Relaxed structures: P312 SrGeTeO6(0001) on P6322 BaAl2O4(0001)

2 cells of SrGeTeO6(0001) on 2 of BaAl2O4(0001), with [2-1-10] along [11-20]; the film is strained by +2.3% and +2.3% in the plane and −1.9% along its normal. The learned potential PET-MAD placed the film on the substrate, for up to three pairs of terminations. DFT then relaxed up to 6 Å on each side of the interface, with the rest of the substrate held and the rest of the film rigid, and the same atoms of each slab alone.

The interface (20 Al, 10 Ba, 8 Ge, 88 O, 8 Sr and 8 Te atoms), relaxed in r2SCAN+rVV10:
142
Lattice="5.1834 0 0 0 8.9779 0 0 0 56" pbc="T T F"
O 2.599 1.495 7.008
O 0.008 5.984 7.008
Ba 5.179 -0.001 7.267
Ba 2.587 4.488 7.267
Al 2.592 1.497 8.738
Al 0 5.986 8.738
O 3.359 0.008 9.323
O 0.914 1.577 9.314
O 3.496 2.909 9.32
O 0.767 4.497 9.323
O 3.506 6.066 9.314
O 0.904 7.398 9.32
Al 5.182 2.993 9.797
Al 2.591 7.482 9.797
Ba 5.183 0.001 11.537
O 0 2.989 11.538
Ba 2.591 4.49 11.537
O 2.592 7.478 11.538
Al 0 2.993 13.279
Al 2.592 7.482 13.279
O 1.823 0 13.756
O 4.272 1.579 13.756
O 1.68 2.91 13.756
O 4.415 4.489 13.756
O 1.68 6.068 13.756
O 4.272 7.399 13.756
Al 2.592 1.496 14.233
Al 0 5.985 14.233
Ba 0 0 15.973
O 2.592 1.496 15.973
Ba 2.592 4.489 15.973
O 0 5.985 15.973
Al 2.592 1.496 17.712
Al 0 5.985 17.712
O 3.361 0 18.189
O 0.911 1.579 18.189
O 3.503 2.91 18.189
O 0.769 4.489 18.189
O 3.503 6.068 18.189
O 0.911 7.399 18.189
Al 0 2.993 18.667
Al 2.592 7.482 18.667
Ba 0 0 20.406
O 0 2.993 20.406
Ba 2.592 4.489 20.406
O 2.592 7.482 20.406
Al 0 2.993 22.145
Al 2.592 7.482 22.145
O 1.823 0 22.623
O 4.272 1.579 22.623
O 1.68 2.91 22.623
O 4.415 4.489 22.623
O 1.68 6.068 22.623
O 4.272 7.399 22.623
Al 2.59 1.495 23.125
Al 0.002 5.991 23.1
Ba 2.575 4.441 24.73
O 0.047 5.986 24.836
O 2.625 1.643 24.866
Ba 5.098 8.924 24.91
Al 2.441 1.448 26.612
Al 5.131 5.838 26.564
O 0.732 1.436 26.932
O 0.453 4.194 26.94
O 3.2 8.891 26.868
O 3.464 6.049 26.959
O 1.003 6.973 27.303
O 3.288 2.79 27.355
Al 5 2.699 27.642
Al 2.631 7.464 27.576
Sr 2.147 4.745 28.476
O 2.879 7.104 29.447
O 0.302 2.694 29.483
O 5.132 5.256 29.848
O 2.607 0.802 29.894
O 0.336 8.061 30.009
O 2.972 3.493 30.215
Te 2.058 8.173 30.797
Te 4.721 3.652 30.926
Ge 4.818 6.648 30.983
Ge 2.294 2.049 31.163
O 1.212 6.78 31.928
O 3.646 7.731 31.867
O 1.125 3.238 31.956
O 1.645 0.577 32.147
O 3.876 2.269 32.07
O 4.266 5.101 32.122
Sr 2.128 5.048 33.544
Sr 4.719 0.467 33.559
O 0.538 2.219 35.138
O 3.102 3.251 35.126
O 3.129 6.708 35.138
O 0.511 7.74 35.126
O 2.786 0.525 35.155
O 0.194 5.014 35.155
Ge 2.133 2.005 36.195
Te 4.722 3.5 36.197
Ge 4.725 6.494 36.195
Te 2.13 7.989 36.197
O 1.179 3.31 37.236
O 3.771 7.799 37.236
O 1.525 0.519 37.258
O 3.697 2.22 37.265
O 4.116 5.008 37.258
O 1.105 6.709 37.265
Sr 4.725 0.509 38.844
Sr 2.134 4.998 38.844
O 0.538 2.219 40.434
O 3.102 3.251 40.422
O 3.129 6.708 40.434
O 0.511 7.74 40.422
O 2.786 0.525 40.452
O 0.194 5.014 40.452
Ge 2.133 2.005 41.492
Te 4.722 3.5 41.493
Ge 4.725 6.494 41.492
Te 2.13 7.989 41.493
O 1.179 3.31 42.533
O 3.771 7.799 42.533
O 1.525 0.519 42.554
O 3.697 2.22 42.562
O 4.116 5.008 42.554
O 1.105 6.709 42.562
Sr 4.716 0.52 44.137
Sr 2.139 4.994 44.144
O 2.723 0.534 45.741
O 0.524 2.219 45.738
O 0.196 5.022 45.732
O 3.156 6.702 45.723
O 0.504 7.776 45.718
O 3.11 3.291 45.751
Ge 2.116 2.047 46.791
Te 4.731 3.545 46.839
Ge 4.748 6.464 46.83
Te 2.129 7.96 46.772
O 1.647 0.518 47.928
O 3.683 2.231 47.873
O 1.091 3.138 47.945
O 4.123 5.041 47.867
O 1.085 6.816 47.916
O 3.75 7.769 47.851
Sr 4.774 0.533 48.975

The strained slab of P312 SrGeTeO6(0001) alone (8 Ge, 48 O, 8 Sr and 8 Te atoms), relaxed in r2SCAN+rVV10:
72
Lattice="5.1834 0 0 0 8.9779 0 0 0 33.6" pbc="T T F"
Sr 2.077 5.008 6.672
O 0.582 2.316 7.737
O 0.019 4.991 7.723
O 0.581 7.618 7.71
O 2.723 0.531 7.789
O 3.108 3.263 7.795
O 3.163 6.717 7.777
Ge 2.104 1.964 8.82
Te 2.117 8.019 8.814
Te 4.721 3.458 8.871
Ge 4.732 6.522 8.858
O 1.477 0.515 9.918
O 3.694 2.208 9.919
O 1.152 3.271 9.929
O 4.132 5.005 9.904
O 1.139 6.701 9.909
O 3.731 7.757 9.901
Sr 4.702 0.495 11.502
Sr 2.131 4.999 11.508
O 2.77 0.524 13.112
O 0.522 2.218 13.094
O 3.087 3.25 13.082
O 0.179 5.013 13.112
O 3.114 6.707 13.094
O 0.495 7.739 13.082
Ge 2.118 2.003 14.152
Te 4.706 3.499 14.153
Ge 4.709 6.492 14.152
Te 2.115 7.988 14.153
O 1.509 0.517 15.214
O 3.681 2.219 15.222
O 1.163 3.309 15.193
O 4.101 5.006 15.214
O 1.09 6.708 15.222
O 3.755 7.798 15.193
Sr 4.71 0.508 16.8
Sr 2.118 4.997 16.8
O 2.77 0.524 18.408
O 0.522 2.218 18.391
O 3.087 3.25 18.379
O 0.179 5.013 18.408
O 3.114 6.707 18.391
O 0.495 7.739 18.379
Ge 2.118 2.003 19.448
Te 4.706 3.499 19.45
Ge 4.709 6.492 19.448
Te 2.115 7.988 19.45
O 1.509 0.517 20.51
O 3.681 2.219 20.518
O 1.163 3.309 20.489
O 4.101 5.006 20.51
O 1.09 6.708 20.518
O 3.755 7.798 20.489
Sr 4.7 0.519 22.093
Sr 2.123 4.993 22.1
O 2.708 0.533 23.698
O 0.508 2.218 23.695
O 3.094 3.29 23.707
O 0.181 5.021 23.689
O 3.141 6.7 23.68
O 0.488 7.775 23.675
Ge 2.1 2.046 24.747
Te 2.113 7.958 24.729
Te 4.716 3.543 24.795
Ge 4.732 6.462 24.786
O 3.667 2.23 25.829
O 4.107 5.04 25.823
O 3.735 7.768 25.808
O 1.631 0.517 25.884
O 1.075 3.137 25.901
O 1.069 6.815 25.872
Sr 4.758 0.531 26.931

The interface (20 Al, 10 Ba, 8 Ge, 88 O, 8 Sr and 8 Te atoms), relaxed in r2SCAN+rVV10:
142
Lattice="5.1834 0 0 0 8.9779 0 0 0 56" pbc="T T F"
Al 2.585 1.495 7.184
Al 5.177 5.984 7.184
O 3.333 0.004 7.402
O 0.919 1.592 7.394
O 3.5 2.888 7.414
O 0.742 4.493 7.402
O 3.511 6.081 7.394
O 0.908 7.376 7.414
Al 5.178 2.991 7.834
Al 2.587 7.48 7.834
Ba 5.179 -0.001 9.568
O 0.004 2.99 9.584
Ba 2.587 4.488 9.568
O 2.596 7.479 9.584
Al 0 2.993 11.322
Al 2.592 7.482 11.322
O 1.823 0 11.8
O 4.272 1.579 11.8
O 1.68 2.91 11.8
O 4.415 4.489 11.8
O 1.68 6.068 11.8
O 4.272 7.399 11.8
Al 2.592 1.496 12.277
Al 0 5.985 12.277
Ba 0 0 14.017
O 2.592 1.496 14.017
Ba 2.592 4.489 14.017
O 0 5.985 14.017
Al 2.592 1.496 15.756
Al 0 5.985 15.756
O 3.361 0 16.233
O 0.911 1.579 16.233
O 3.503 2.91 16.233
O 0.769 4.489 16.233
O 3.503 6.068 16.233
O 0.911 7.399 16.233
Al 0 2.993 16.711
Al 2.592 7.482 16.711
Ba 0 0 18.45
O 0 2.993 18.45
Ba 2.592 4.489 18.45
O 2.592 7.482 18.45
Al 0 2.993 20.189
Al 2.592 7.482 20.189
O 1.823 0 20.667
O 4.272 1.579 20.667
O 1.68 2.91 20.667
O 4.415 4.489 20.667
O 1.68 6.068 20.667
O 4.272 7.399 20.667
Al 2.592 1.496 21.144
Al 0 5.985 21.144
Ba 2.682 4.571 22.811
Ba 0.075 8.955 22.792
O 2.656 1.318 22.894
O 4.928 6.045 22.887
O 1.679 7.259 24.275
Al 0.35 6.13 24.543
Al 2.654 1.518 24.625
O 0.989 4.528 24.83
O 3.579 2.997 24.893
O 0.966 1.713 25.073
Al 0.054 3.182 25.422
O 3.3 0.205 25.613
O 4.237 6.488 25.679
Al 2.757 7.475 25.657
O 1.814 6.973 27.026
O 0.008 3.419 27.145
Ba 2.588 4.099 27.204
Ba 0.306 0.489 27.301
Sr 5.158 5.999 28.128
O 4.13 7.698 29.639
O 4.529 1.445 29.66
O 1.577 3.226 29.684
O 4.1 4.292 29.709
O 1.921 5.891 29.697
O 1.465 8.705 29.655
Te 5.134 2.96 30.704
Te 2.508 7.457 30.704
Ge 2.53 4.448 30.826
Ge 5.11 8.961 30.782
O 0.528 1.457 31.815
O 3.542 3.195 31.821
O 0.942 4.213 31.84
O 3.118 5.972 31.821
O 0.913 7.682 31.808
O 3.515 8.726 31.784
Sr 2.528 1.469 33.379
Sr 5.12 5.951 33.388
O 4.471 1.444 34.988
O 1.563 3.207 34.959
O 4.127 4.239 34.971
O 1.879 5.933 34.988
O 4.155 7.696 34.959
O 1.536 8.728 34.971
Te 5.127 2.958 36.03
Ge 2.532 4.453 36.028
Te 2.535 7.447 36.03
Ge 5.124 8.942 36.028
O 0.549 1.45 37.09
O 3.486 3.148 37.069
O 0.968 4.238 37.098
O 3.14 5.939 37.09
O 0.895 7.636 37.069
O 3.56 8.727 37.098
Sr 2.531 1.46 38.677
Sr 5.123 5.949 38.677
O 4.471 1.444 40.285
O 1.563 3.207 40.255
O 4.127 4.239 40.267
O 1.879 5.933 40.285
O 4.155 7.696 40.255
O 1.536 8.728 40.267
Te 5.127 2.958 41.326
Ge 2.532 4.453 41.325
Te 2.535 7.447 41.326
Ge 5.124 8.942 41.325
O 0.549 1.45 42.387
O 3.486 3.148 42.366
O 0.968 4.238 42.394
O 3.14 5.939 42.387
O 0.895 7.636 42.366
O 3.56 8.727 42.394
Sr 2.541 1.449 43.97
Sr 5.118 5.953 43.977
O 4.534 1.435 45.574
O 1.569 3.171 45.551
O 4.1 4.245 45.556
O 1.877 5.925 45.565
O 4.147 7.656 45.584
O 1.55 8.728 45.571
Te 5.128 2.987 46.605
Ge 5.141 8.9 46.624
Ge 2.509 4.483 46.663
Te 2.526 7.402 46.672
O 3.506 3.178 47.684
O 0.989 4.131 47.749
O 3.134 5.906 47.7
O 3.574 8.716 47.706
O 0.426 1.451 47.761
O 0.983 7.809 47.778
Sr 2.483 1.436 48.808
